Relaxed structures from a DFT study of interstitial C near the interface of SiO2 on the polar faces of 4H-SiC

They can include metastable forms and reference structures, such as a clean host or a free molecule. Learned potentials proposed many of the starting structures, and made any amorphous part.

A periodic cell (C92H8O63Si120, charge -2), relaxed in r2SCAN:
283
Lattice="11.0972 0 0 -0.4268 11.089 0 -0.8096 0.6209 25.9901" pbc="T T T"
C 4.055 4.624 0.53
C 6.153 6.872 0.496
Si 8.007 7.308 0.513
C 9.319 5.995 0.608
C 3.186 7.634 0.618
C 4.97 1.65 0.683
C 8.361 9.193 0.664
C 10.905 0.213 0.792
C 8.001 1.088 0.763
C 1.92 2.421 0.79
C 7.068 3.93 0.779
C 0.977 5.351 0.769
C 0.2 8.335 0.811
C 5.349 9.845 0.776
C 2.347 10.581 0.785
C 10.033 3.106 0.881
Si 5.772 5.175 1.241
Si 2.752 5.867 1.178
Si 3.653 2.914 1.267
Si 4.937 8.092 1.265
Si 1.917 8.832 1.348
Si 7.084 10.359 1.287
Si 1.501 0.708 1.409
Si 6.638 2.22 1.359
Si 0.627 3.63 1.408
Si 8.785 4.421 1.38
Si -0.257 6.606 1.412
Si 10.024 9.577 1.378
Si 4.072 11.055 1.375
Si 9.665 1.426 1.53
C 2.769 5.865 3.137
C 6.622 2.183 3.248
C 3.648 2.918 3.189
C 5.754 5.152 3.166
C 4.914 8.087 3.175
C 1.93 8.825 3.239
C 7.059 10.343 3.203
C 1.503 0.698 3.287
C 0.646 3.639 3.293
C 8.751 4.399 3.271
C -0.219 6.611 3.285
C 7.904 7.355 3.261
C 10.032 9.566 3.266
C 4.064 11.054 3.254
C 9.625 1.421 3.365
Si 5.344 3.43 3.83
Si 2.364 4.152 3.829
Si 7.474 5.678 3.816
Si 4.477 6.369 3.797
Si 1.499 7.091 3.837
Si 6.652 8.561 3.789
Si 3.644 9.313 3.845
Si 6.203 0.452 3.861
Si 3.217 1.199 3.869
Si 0.235 1.927 3.933
Si 8.325 2.681 3.889
Si 10.455 4.886 3.886
Si 9.558 7.828 3.857
Si 0.642 10.049 3.882
Si 8.75 10.777 3.901
C 5.333 3.406 5.745
C 2.363 4.145 5.749
C 4.475 6.365 5.723
C 1.51 7.09 5.748
C 6.597 8.594 5.735
C 6.188 0.441 5.762
C 3.207 1.191 5.776
C 0.221 1.917 5.813
C 8.316 2.654 5.781
C 10.458 4.873 5.78
C 7.454 5.609 5.751
C 9.612 7.836 5.778
C 3.628 9.318 5.755
C 0.644 10.05 5.785
C 8.742 10.774 5.791
Si 7.881 7.349 6.33
Si 1.501 0.686 6.405
Si 9.593 1.414 6.385
Si 6.604 2.161 6.372
Si 3.635 2.914 6.384
Si 0.654 3.653 6.381
Si 8.737 4.387 6.367
Si 5.754 5.135 6.352
Si 2.784 5.866 6.372
Si -0.205 6.606 6.364
Si 4.91 8.087 6.359
Si 1.927 8.813 6.379
Si 10.028 9.545 6.395
Si 7.028 10.29 6.388
Si 4.058 11.04 6.384
C 7.874 7.347 8.236
C 1.492 0.684 8.304
C 9.589 1.407 8.268
C 6.593 2.142 8.267
C 3.628 2.899 8.294
C 0.656 3.643 8.27
C 8.743 4.372 8.26
C 5.737 5.126 8.252
C 2.773 5.856 8.285
C -0.2 6.596 8.255
C 4.898 8.076 8.271
C 1.921 8.809 8.284
C 10.025 9.552 8.293
C 7.027 10.295 8.294
C 4.048 11.032 8.293
Si 7.003 3.873 8.839
Si 9.171 6.13 8.825
Si 7.885 0.93 8.915
Si 4.895 1.663 8.938
Si 1.922 2.414 8.925
Si 10.049 3.121 8.853
Si 4.046 4.623 8.918
Si 1.064 5.361 8.909
Si 6.178 6.845 8.883
Si 3.201 7.578 8.914
Si 0.209 8.314 8.9
Si 8.308 9.056 8.898
Si 5.322 9.793 8.92
Si 2.343 10.533 8.915
Si -0.654 11.279 8.911
C 10.056 3.1 10.722
C 6.989 3.854 10.699
C 9.168 6.125 10.683
C 7.883 0.928 10.836
C 1.914 2.414 10.84
C 4.043 4.614 10.836
C 1.058 5.348 10.829
C 6.171 6.835 10.793
C 3.198 7.572 10.83
C 0.2 8.302 10.799
C 8.302 9.05 10.803
C 5.315 9.789 10.834
C 2.332 10.529 10.811
C -0.662 11.281 10.811
C 4.886 1.654 10.878
Si 8.737 4.36 11.109
Si 1.477 0.679 11.415
Si 5.776 5.098 11.397
Si -0.253 6.566 11.399
Si 7.887 7.303 11.39
Si 1.902 8.803 11.423
Si 10.017 9.547 11.4
Si 7.027 10.282 11.442
Si 9.591 1.429 11.459
Si 6.61 2.167 11.458
Si 3.606 2.904 11.506
Si 0.608 3.626 11.459
Si 2.768 5.848 11.461
Si 4.905 8.063 11.466
Si 4.024 11 11.483
C 8.738 4.335 12.837
C 1.476 0.674 13.277
C 5.815 5.077 13.285
C -0.285 6.531 13.307
C 7.901 7.268 13.291
C 1.878 8.793 13.302
C 10.014 9.555 13.275
C 7.022 10.273 13.335
C 9.582 1.447 13.45
C 6.619 2.17 13.403
C 0.563 3.621 13.418
C 2.781 5.855 13.374
C 4.917 8.05 13.416
C 4.014 10.975 13.409
C 3.581 2.915 13.479
Si 7.636 5.436 13.811
Si 8.355 2.876 13.897
Si 10.195 4.79 13.862
Si 4.551 6.294 13.936
Si 1.418 7.07 13.905
Si 9.595 7.811 13.854
Si 0.615 10.04 13.89
Si 8.727 10.768 13.948
Si 6.166 0.413 13.967
Si 3.159 1.139 13.98
Si 0.224 1.869 14.003
Si 5.346 3.407 13.975
Si 6.659 8.52 13.966
Si 3.553 9.208 14.045
Si 2.242 4.189 14.051
C 8.72 4.407 15.164
H 1.251 7.149 15.35
O 9.534 7.932 15.488
O 0.657 10.196 15.539
O 2.942 1.005 15.615
O 5.505 3.615 15.61
O 4.777 6.154 15.57
O 6.975 8.543 15.601
O 8.724 10.494 15.583
O 5.615 11.45 15.581
O 0.424 1.649 15.667
O 1.969 4.458 15.667
O 3.318 8.915 15.665
Si 8.471 8.979 16.143
Si 1.512 0.523 16.24
H 8.7 4.446 16.25
Si 5.163 4.9 16.536
Si 6.188 0.672 17.143
H 10.371 1.717 17.072
Si 2.367 5.096 17.113
O 2.406 6.711 17.098
Si 3.041 8.208 17.118
O 7.417 1.699 17.302
O 3.853 4.541 17.41
O 4.848 1.393 17.709
O 6.24 5.264 17.675
O 8.712 8.884 17.711
O 4.487 8.132 17.821
O 1.167 11.451 17.84
O 9.982 1.452 17.916
O 6.033 10.337 17.877
O 2.034 9.061 18.051
O 1.47 4.534 18.332
Si 8.574 2.059 18.373
O 8.655 3.683 18.485
O 8.888 6.373 18.662
Si 5.534 9.008 18.67
Si 8.341 7.882 18.926
Si 1.413 10.261 18.95
O 6.729 7.99 19.042
Si 4.512 2.151 19.107
O 2.947 2.523 19.204
Si 5.842 4.979 19.267
O 5.444 3.42 19.371
Si 8.657 4.974 19.47
Si 1.838 3.608 19.639
O 0.018 9.91 19.666
O 8.146 1.335 19.752
H 4.792 5.864 19.757
O 4.823 9.508 20.018
O 0.472 2.874 20.109
O 7.192 5.142 20.14
O 4.926 1.101 20.249
O 2.455 10.614 20.156
O 9.013 8.44 20.257
O 9.761 4.718 20.602
Si 3.997 10.723 20.679
Si 10.05 9.527 20.84
O 2.416 4.497 20.883
Si 8.627 1.018 21.267
Si -0.555 3.45 21.254
O 9.186 10.821 21.287
O 9.504 2.31 21.718
O 1.146 6.599 21.698
O 7.269 0.817 22.139
O -0.297 8.813 22.068
Si 1.589 5.106 22.17
O 4.388 10.687 22.241
O 0.399 4.016 22.421
Si 0.181 7.411 22.748
Si 5.58 11.438 23.068
O -0.877 6.299 23.163
O 2.328 5.31 23.588
O 6.37 7.808 23.725
O 5.324 1.522 23.917
O 1.054 7.844 24.048
O 8.625 7.579 24.096
O 3.742 8.085 24.101
O 4.051 3.605 24.211
O 4.857 5.839 24.225
O 6.108 10.445 24.208
O 8.67 10.974 24.214
O 8.541 4.71 24.336
O 2.262 10.06 24.327
O 0.022 11.449 24.348
O 2.726 1.502 24.373
O 9.928 2.423 24.415
C 7.488 8.177 24.547
Si 3.524 5.038 24.639
Si 9.364 6.168 24.641
Si 5.101 7.374 24.615
Si 2.33 8.507 24.747
Si 4.139 2.149 24.8
Si 7.542 9.976 24.799
Si 10.139 0.894 24.922
Si 1.506 11.322 24.937
Si 8.787 3.333 25.143
O 7.546 2.176 25.359
O -0.208 5.832 25.37
H 1.026 3.057 25.684
H 6.297 4.533 25.673
H -0.635 8.916 25.703
H 4.52 10.489 25.672

A periodic cell (C92H8O63Si120, charge -2), relaxed in r2SCAN:
283
Lattice="11.0972 0 0 -0.4268 11.089 0 -0.8096 0.6209 25.9901" pbc="T T T"
C 4.09 4.638 0.506
C 4.966 1.645 0.64
C 9.298 6.011 0.583
C 3.213 7.639 0.644
C 6.21 6.857 0.693
C 8.321 9.034 0.674
C 10.877 0.132 0.753
C 7.987 1.048 0.754
C 1.923 2.394 0.763
C 10.051 3.048 0.824
C 7.075 3.9 0.775
C 1.014 5.308 0.775
C 0.225 8.301 0.801
C 5.337 9.82 0.781
C 2.342 10.574 0.75
Si 3.663 2.903 1.248
Si 2.796 5.861 1.179
Si 7.96 7.278 1.247
Si 5.769 5.126 1.303
Si 4.924 8.085 1.344
Si 1.931 8.832 1.347
Si 7.069 10.319 1.275
Si 1.487 0.675 1.385
Si 6.622 2.189 1.358
Si 0.643 3.577 1.413
Si 8.791 4.341 1.362
Si -0.205 6.591 1.421
Si 10.021 9.511 1.37
Si 4.062 11.052 1.357
Si 9.667 1.367 1.513
C 2.782 5.838 3.125
C 6.619 2.148 3.236
C 3.644 2.896 3.171
C 8.767 4.361 3.242
C 5.756 5.108 3.195
C 7.927 7.298 3.167
C 4.91 8.069 3.214
C 1.933 8.802 3.231
C 7.067 10.3 3.185
C 4.062 11.036 3.236
C 1.496 0.663 3.262
C 9.627 1.387 3.34
C 0.647 3.603 3.278
C -0.207 6.573 3.272
C 10.027 9.528 3.252
Si 5.335 3.382 3.837
Si 2.363 4.122 3.832
Si 7.467 5.594 3.836
Si 4.478 6.337 3.817
Si 1.518 7.059 3.844
Si 6.632 8.549 3.807
Si 6.202 0.418 3.858
Si 3.208 1.174 3.857
Si 0.236 1.889 3.921
Si 8.324 2.63 3.885
Si 10.474 4.842 3.887
Si 9.605 7.801 3.863
Si 3.639 9.301 3.861
Si 0.645 10.022 3.877
Si 8.751 10.749 3.897
C 5.331 3.361 5.744
C 2.363 4.106 5.741
C 7.463 5.58 5.734
C 4.471 6.323 5.726
C 1.508 7.056 5.741
C 6.617 8.54 5.719
C 6.189 0.398 5.752
C 3.204 1.151 5.763
C 0.22 1.879 5.799
C 8.316 2.618 5.767
C 10.459 4.833 5.768
C 9.601 7.79 5.758
C 3.628 9.283 5.756
C 0.64 10.011 5.775
C 8.743 10.738 5.779
Si 1.501 0.652 6.406
Si 9.595 1.381 6.388
Si 6.607 2.121 6.377
Si 3.631 2.875 6.388
Si 0.659 3.614 6.384
Si 8.744 4.347 6.368
Si 5.751 5.096 6.357
Si 2.778 5.829 6.38
Si -0.199 6.564 6.368
Si 7.884 7.309 6.358
Si 4.908 8.049 6.364
Si 1.928 8.779 6.385
Si 10.028 9.514 6.395
Si 7.034 10.258 6.389
Si 4.057 11.005 6.388
C 5.745 5.105 8.246
C 7.881 7.324 8.241
C 1.497 0.662 8.298
C 9.592 1.387 8.265
C 6.598 2.119 8.266
C 3.63 2.88 8.291
C 0.659 3.621 8.266
C 8.746 4.352 8.253
C 2.776 5.836 8.284
C -0.197 6.578 8.251
C 4.906 8.058 8.267
C 1.925 8.789 8.283
C 10.027 9.529 8.284
C 7.031 10.269 8.288
C 4.052 11.014 8.291
Si 7.01 3.853 8.844
Si 9.179 6.107 8.837
Si 7.89 0.91 8.918
Si 4.898 1.645 8.944
Si 1.926 2.395 8.928
Si 10.052 3.105 8.86
Si 4.051 4.605 8.92
Si 1.068 5.342 8.913
Si 6.182 6.826 8.891
Si 3.207 7.561 8.918
Si 0.215 8.299 8.906
Si 8.313 9.04 8.907
Si 5.326 9.778 8.923
Si 2.348 10.517 8.921
Si -0.648 11.259 8.911
C 10.061 3.1 10.725
C 7.003 3.852 10.7
C 9.175 6.118 10.691
C 7.893 0.924 10.837
C 1.923 2.41 10.837
C 4.051 4.612 10.83
C 1.064 5.345 10.829
C 6.182 6.831 10.795
C 3.207 7.57 10.831
C 0.21 8.299 10.799
C 8.308 9.05 10.805
C 5.323 9.786 10.835
C 2.341 10.526 10.815
C -0.653 11.272 10.805
C 4.895 1.648 10.872
Si 8.745 4.357 11.129
Si 1.484 0.676 11.42
Si 5.785 5.089 11.402
Si -0.249 6.564 11.41
Si 7.899 7.301 11.402
Si 1.909 8.8 11.427
Si 10.026 9.541 11.405
Si 9.606 1.427 11.462
Si 6.616 2.17 11.458
Si 3.617 2.899 11.504
Si 0.613 3.618 11.468
Si 2.777 5.843 11.458
Si 4.916 8.059 11.471
Si 7.033 10.281 11.451
Si 4.032 11 11.483
C 8.746 4.334 12.859
C 1.484 0.668 13.284
C 5.822 5.074 13.286
C -0.277 6.53 13.313
C 7.908 7.268 13.303
C 1.885 8.788 13.311
C 10.022 9.556 13.282
C 9.592 1.448 13.443
C 6.626 2.173 13.392
C 0.572 3.619 13.425
C 2.787 5.851 13.372
C 4.926 8.05 13.423
C 7.025 10.278 13.353
C 4.024 10.975 13.413
C 3.585 2.911 13.476
Si 7.64 5.437 13.831
Si 8.362 2.866 13.917
Si 10.208 4.791 13.883
Si 4.557 6.292 13.926
Si 1.425 7.064 13.909
Si 9.604 7.811 13.853
Si 0.622 10.037 13.898
Si 8.736 10.777 13.945
Si 6.17 0.432 13.973
Si 3.165 1.139 13.978
Si 0.23 1.868 13.996
Si 5.351 3.403 13.956
Si 6.669 8.52 13.979
Si 3.564 9.213 14.039
Si 2.252 4.187 14.051
C 8.728 4.398 15.183
H 1.269 7.134 15.358
O 9.548 7.943 15.493
O 6.004 0.477 15.592
O 2.95 1.017 15.62
O 5.493 3.601 15.602
O 4.772 6.155 15.566
O 6.995 8.56 15.623
O 0.671 10.199 15.553
O 8.742 10.516 15.586
O 0.418 1.649 15.672
O 2.013 4.467 15.681
O 3.336 8.951 15.671
Si 8.498 9.002 16.143
Si 1.518 0.536 16.235
H 8.709 4.442 16.269
Si 5.182 4.899 16.51
Si 6.176 0.777 17.149
H 10.34 1.727 17.065
Si 2.408 5.131 17.108
O 2.464 6.747 17.117
Si 3.076 8.252 17.121
O 7.374 1.845 17.329
O 3.888 4.559 17.43
O 6.292 5.269 17.626
O 8.775 8.941 17.716
O 4.828 1.42 17.815
O 4.53 8.21 17.822
O 6.109 10.426 17.822
O 1.18 11.486 17.848
O 9.951 1.517 17.927
O 2.066 9.091 18.076
O 1.487 4.617 18.34
Si 8.556 2.151 18.387
O 8.705 3.763 18.581
Si 5.595 9.112 18.617
O 8.942 6.464 18.728
Si 8.39 7.977 18.949
O 6.776 8.092 19.045
Si 1.451 10.306 18.955
Si 4.517 2.246 19.185
Si 5.873 5.032 19.21
O 2.976 2.704 19.367
O 5.519 3.471 19.39
Si 8.674 5.073 19.533
H 4.777 5.891 19.617
Si 1.818 3.778 19.7
O 0.073 9.964 19.724
O 8.106 1.405 19.755
O 4.896 9.674 19.946
O 7.181 5.263 20.137
O 0.467 3.02 20.189
O 2.495 10.678 20.157
O 9.043 8.546 20.299
O 4.898 1.235 20.377
O 9.735 4.851 20.726
Si 4.032 10.807 20.681
O 2.249 4.78 20.932
Si 10.069 9.651 20.873
Si 8.61 1.118 21.258
Si -0.576 3.557 21.329
O 9.209 10.956 21.287
C 3.916 7.544 21.54
O 9.452 2.428 21.712
O 5.002 7.284 21.687
O 0.63 6.583 22.032
O 7.295 0.882 22.181
O -0.342 9.017 22.192
O 4.464 10.651 22.231
Si 1.473 5.229 22.309
O 0.347 4.065 22.574
Si -0.028 7.673 23.032
Si 5.585 11.492 23.072
O 2.462 5.499 23.561
O 9.66 7.148 23.716
O 5.232 1.562 23.843
O 1.123 7.944 24.138
O 4.12 3.713 24.197
O 9.753 2.15 24.322
O 8.656 4.661 24.308
O 5.046 6.016 24.291
O 3.967 8.244 24.3
O 6.767 8.194 24.318
O 2.364 10.133 24.312
O 8.689 10.485 24.302
O 6.13 10.572 24.262
O -0.004 11.333 24.318
O 2.641 1.602 24.357
Si 3.665 5.177 24.627
Si 4.091 2.223 24.761
Si 5.341 7.521 24.836
Si 2.454 8.593 24.804
Si 7.349 9.688 24.827
Si 10.055 0.636 24.884
Si 9.329 6.069 24.92
Si 1.5 11.349 24.905
Si 8.775 3.208 25.102
O 7.458 2.165 25.341
O -0.196 5.727 25.361
H 1.02 3.038 25.659
H 6.28 4.509 25.671
H -0.608 8.891 25.696
H 4.491 10.449 25.68

A periodic cell (C92H8O63Si120, charge -1, net moment 1 μB), relaxed in r2SCAN:
283
Lattice="11.0972 0 0 -0.4268 11.089 0 -0.8096 0.6209 25.9901" pbc="T T T"
C 4.089 4.633 0.51
C 4.963 1.641 0.645
C 9.297 6.007 0.588
C 3.212 7.633 0.644
C 6.206 6.852 0.694
C 8.32 9.029 0.676
C 10.875 0.128 0.754
C 7.986 1.041 0.753
C 1.919 2.388 0.764
C 10.049 3.042 0.827
C 7.073 3.895 0.778
C 1.012 5.302 0.774
C 0.221 8.296 0.804
C 5.335 9.816 0.782
C 2.341 10.568 0.752
Si 3.658 2.899 1.245
Si 2.791 5.856 1.178
Si 7.955 7.274 1.243
Si 5.769 5.123 1.3
Si 4.922 8.081 1.34
Si 1.929 8.826 1.348
Si 7.067 10.315 1.272
Si 1.485 0.669 1.382
Si 6.623 2.182 1.357
Si 0.641 3.574 1.411
Si 8.791 4.336 1.363
Si -0.203 6.584 1.42
Si 10.019 9.509 1.368
Si 4.061 11.046 1.357
Si 9.663 1.363 1.512
C 2.78 5.838 3.127
C 6.619 2.147 3.238
C 3.645 2.895 3.17
C 8.767 4.36 3.244
C 5.755 5.107 3.195
C 7.926 7.298 3.167
C 4.91 8.067 3.214
C 1.933 8.802 3.233
C 7.066 10.301 3.185
C 4.062 11.034 3.236
C 1.495 0.664 3.262
C 9.627 1.384 3.341
C 0.647 3.602 3.279
C -0.207 6.572 3.273
C 10.027 9.525 3.251
Si 5.335 3.382 3.84
Si 2.365 4.122 3.83
Si 7.469 5.593 3.836
Si 4.477 6.336 3.819
Si 1.518 7.063 3.843
Si 6.633 8.55 3.805
Si 6.2 0.419 3.857
Si 3.209 1.173 3.856
Si 0.236 1.889 3.924
Si 8.325 2.631 3.884
Si 10.472 4.842 3.888
Si 9.605 7.801 3.867
Si 3.638 9.301 3.862
Si 0.644 10.023 3.878
Si 8.752 10.747 3.897
C 5.333 3.369 5.744
C 2.365 4.114 5.74
C 7.465 5.587 5.735
C 4.473 6.331 5.726
C 1.51 7.062 5.742
C 6.619 8.547 5.718
C 6.192 0.404 5.752
C 3.206 1.159 5.762
C 0.222 1.886 5.8
C 8.318 2.625 5.767
C 10.462 4.84 5.769
C 9.603 7.798 5.759
C 3.63 9.291 5.757
C 0.642 10.018 5.775
C 8.745 10.744 5.779
Si 1.502 0.658 6.406
Si 9.598 1.387 6.386
Si 6.608 2.127 6.376
Si 3.633 2.882 6.388
Si 0.66 3.62 6.383
Si 8.747 4.354 6.369
Si 5.752 5.102 6.356
Si 2.78 5.835 6.381
Si -0.198 6.57 6.368
Si 7.886 7.316 6.357
Si 4.91 8.055 6.363
Si 1.929 8.787 6.386
Si 10.03 9.521 6.396
Si 7.036 10.263 6.389
Si 4.059 11.013 6.389
C 5.745 5.107 8.245
C -0.197 6.579 8.249
C 7.881 7.327 8.239
C 1.497 0.664 8.297
C 9.593 1.388 8.263
C 6.599 2.121 8.264
C 3.63 2.881 8.29
C 0.66 3.624 8.265
C 8.747 4.354 8.252
C 2.776 5.838 8.284
C 4.906 8.06 8.265
C 1.925 8.792 8.282
C 10.028 9.53 8.285
C 7.031 10.272 8.287
C 4.052 11.016 8.291
Si 7.01 3.854 8.841
Si 9.179 6.11 8.833
Si 7.89 0.911 8.917
Si 4.899 1.647 8.943
Si 1.926 2.397 8.928
Si 10.054 3.104 8.857
Si 4.051 4.605 8.92
Si 1.068 5.343 8.912
Si 6.181 6.827 8.89
Si 3.207 7.562 8.917
Si 0.215 8.298 8.905
Si 8.313 9.041 8.907
Si 5.326 9.779 8.923
Si 2.348 10.519 8.92
Si -0.648 11.261 8.911
C 10.062 3.096 10.722
C 6.999 3.849 10.696
C 9.174 6.118 10.686
C 7.891 0.921 10.834
C 1.92 2.408 10.837
C 4.05 4.608 10.831
C 1.063 5.342 10.827
C 6.18 6.829 10.793
C 3.206 7.568 10.829
C 0.207 8.295 10.799
C 8.307 9.046 10.806
C 5.322 9.783 10.834
C 2.339 10.523 10.813
C -0.655 11.271 10.806
C 4.893 1.648 10.873
Si 8.744 4.354 11.119
Si 1.483 0.674 11.42
Si 5.783 5.09 11.399
Si -0.248 6.561 11.408
Si 7.895 7.299 11.4
Si 1.908 8.798 11.428
Si 10.025 9.541 11.406
Si 9.601 1.424 11.461
Si 6.617 2.165 11.456
Si 3.613 2.898 11.506
Si 0.614 3.619 11.466
Si 2.776 5.842 11.46
Si 4.914 8.059 11.471
Si 7.031 10.279 11.452
Si 4.031 10.997 11.485
C 8.746 4.336 12.846
C 1.482 0.672 13.282
C 5.822 5.076 13.283
C -0.278 6.531 13.313
C 7.907 7.269 13.301
C 1.885 8.792 13.308
C 10.022 9.556 13.28
C 9.59 1.449 13.443
C 6.627 2.175 13.39
C 0.572 3.621 13.424
C 2.788 5.854 13.37
C 4.926 8.052 13.42
C 7.024 10.279 13.351
C 4.023 10.977 13.412
C 3.586 2.914 13.476
Si 7.642 5.436 13.82
Si 8.361 2.873 13.903
Si 10.204 4.791 13.873
Si 4.558 6.295 13.928
Si 1.427 7.068 13.909
Si 9.603 7.812 13.86
Si 0.622 10.04 13.899
Si 8.735 10.776 13.947
Si 6.168 0.433 13.974
Si 3.165 1.141 13.982
Si 0.229 1.87 14.003
Si 5.351 3.406 13.963
Si 6.669 8.523 13.98
Si 3.563 9.214 14.043
Si 2.252 4.191 14.054
C 8.726 4.402 15.171
H 1.269 7.141 15.357
O 9.546 7.944 15.495
O 6.008 0.481 15.59
O 2.949 1.02 15.62
O 5.501 3.607 15.601
O 4.782 6.158 15.563
O 6.995 8.56 15.619
O 0.669 10.203 15.551
O 8.741 10.517 15.585
O 0.42 1.653 15.672
O 1.999 4.477 15.677
O 3.334 8.951 15.669
Si 8.496 9.004 16.149
Si 1.518 0.538 16.241
H 8.706 4.444 16.258
Si 5.182 4.902 16.515
H 10.347 1.737 17.084
Si 2.403 5.134 17.11
O 2.464 6.75 17.11
Si 3.076 8.255 17.124
Si 6.18 0.776 17.152
O 7.381 1.842 17.324
O 3.882 4.557 17.419
O 6.29 5.274 17.629
O 8.774 8.943 17.719
O 4.832 1.418 17.815
O 4.53 8.212 17.82
O 6.114 10.422 17.816
O 9.952 1.514 17.939
O 1.179 11.488 17.85
O 2.063 9.094 18.073
O 1.485 4.618 18.341
Si 8.556 2.152 18.391
O 8.704 3.765 18.575
Si 5.596 9.112 18.617
O 8.943 6.464 18.726
Si 8.389 7.976 18.952
O 6.775 8.09 19.044
Si 1.45 10.306 18.959
Si 4.518 2.245 19.186
Si 5.875 5.032 19.215
O 2.977 2.705 19.361
O 5.522 3.47 19.385
Si 8.676 5.074 19.532
H 4.775 5.888 19.62
Si 1.819 3.776 19.7
O 0.071 9.965 19.725
O 8.099 1.41 19.758
O 4.898 9.678 19.944
O 7.184 5.263 20.14
O 0.469 3.018 20.191
O 2.495 10.676 20.159
O 9.041 8.545 20.302
O 4.897 1.236 20.381
O 9.738 4.849 20.724
Si 4.032 10.808 20.68
O 2.251 4.778 20.934
Si 10.066 9.652 20.873
Si 8.609 1.12 21.259
Si -0.575 3.556 21.328
O 9.207 10.957 21.289
C 3.957 7.527 21.537
O 9.452 2.428 21.715
O 5.047 7.299 21.699
O 0.634 6.585 22.033
O 7.297 0.881 22.189
O -0.345 9.019 22.195
O 4.463 10.649 22.232
Si 1.473 5.228 22.307
O 0.345 4.067 22.576
Si -0.029 7.674 23.027
Si 5.585 11.487 23.071
O 2.46 5.497 23.565
O 9.66 7.146 23.718
O 5.234 1.553 23.853
O 1.117 7.942 24.144
O 4.12 3.708 24.204
O 9.755 2.148 24.325
O 8.647 4.659 24.318
O 5.047 6.009 24.296
O 3.966 8.236 24.303
O 6.77 8.185 24.325
O 2.366 10.129 24.319
O 8.69 10.479 24.306
O 6.128 10.565 24.265
O -0.005 11.327 24.322
O 2.64 1.599 24.364
Si 3.663 5.173 24.623
Si 4.091 2.217 24.76
Si 5.341 7.515 24.833
Si 2.453 8.587 24.799
Si 7.348 9.683 24.824
Si 10.054 0.632 24.88
Si 9.328 6.067 24.916
Si 1.499 11.344 24.903
Si 8.774 3.204 25.1
O 7.459 2.157 25.345
O -0.199 5.721 25.363
H 1.017 3.031 25.66
H 6.277 4.504 25.674
H -0.61 8.886 25.699
H 4.49 10.444 25.68
